Relaxed point defects in Cu2GeTeSe2 (Imm2)

Each is one defect in a periodic cell, named by the atoms that it adds and removes. Nearby atoms may have rearranged, and its site needn't be the most stable one. Unless it was free, the lattice is the bulk crystal's, which may come from another functional.

One Cu vacancy (Cu15Ge8Se16Te8), relaxed in r2SCAN:
47
Lattice="8.1358 0 -5.7292 -16.2715 0 0 0 11.9396 0" pbc="T T T"
Cu -8.136 7.944 -5.673
Ge -4.072 0.006 -5.382
Ge 0 0.019 -5.378
Ge 4.072 0.006 -5.382
Ge -8.136 11.924 -5.334
Te -8.136 5.78 -4.278
Te -4.082 5.967 -4.256
Te 4.082 5.967 -4.256
Se -8.136 2.04 -4.204
Se -4.065 2.063 -4.159
Se 4.065 2.063 -4.159
Te 0 5.974 -4.233
Se -8.136 9.826 -4.165
Se -4.066 9.887 -4.157
Se 0 9.897 -4.158
Se 4.066 9.887 -4.157
Se 0 2.064 -4.135
Cu -10.135 2.105 -2.896
Cu -6.136 2.105 -2.896
Cu -10.165 9.832 -2.869
Cu -6.107 9.832 -2.869
Cu -2.031 9.839 -2.854
Cu 2.031 9.839 -2.854
Cu -2.048 2.16 -2.83
Cu 2.048 2.16 -2.83
Ge -10.131 5.971 -2.552
Ge -6.14 5.971 -2.552
Ge -2.057 5.938 -2.516
Ge 2.057 5.938 -2.516
Te -14.249 0.009 -1.365
Te -10.171 0.01 -1.382
Te -6.101 0.01 -1.382
Te -2.023 0.009 -1.365
Se -10.168 3.924 -1.303
Se -6.103 3.924 -1.303
Se -14.289 3.961 -1.256
Se -1.982 3.961 -1.256
Se -14.255 8.005 -1.3
Se -10.172 8.012 -1.295
Se -6.099 8.012 -1.295
Se -2.017 8.005 -1.3
Cu -12.227 3.864 -0.052
Cu -4.045 3.864 -0.052
Cu -8.136 3.868 -0.001
Cu -12.219 8.071 -0.013
Cu -8.136 8.073 -0.004
Cu -4.052 8.071 -0.013
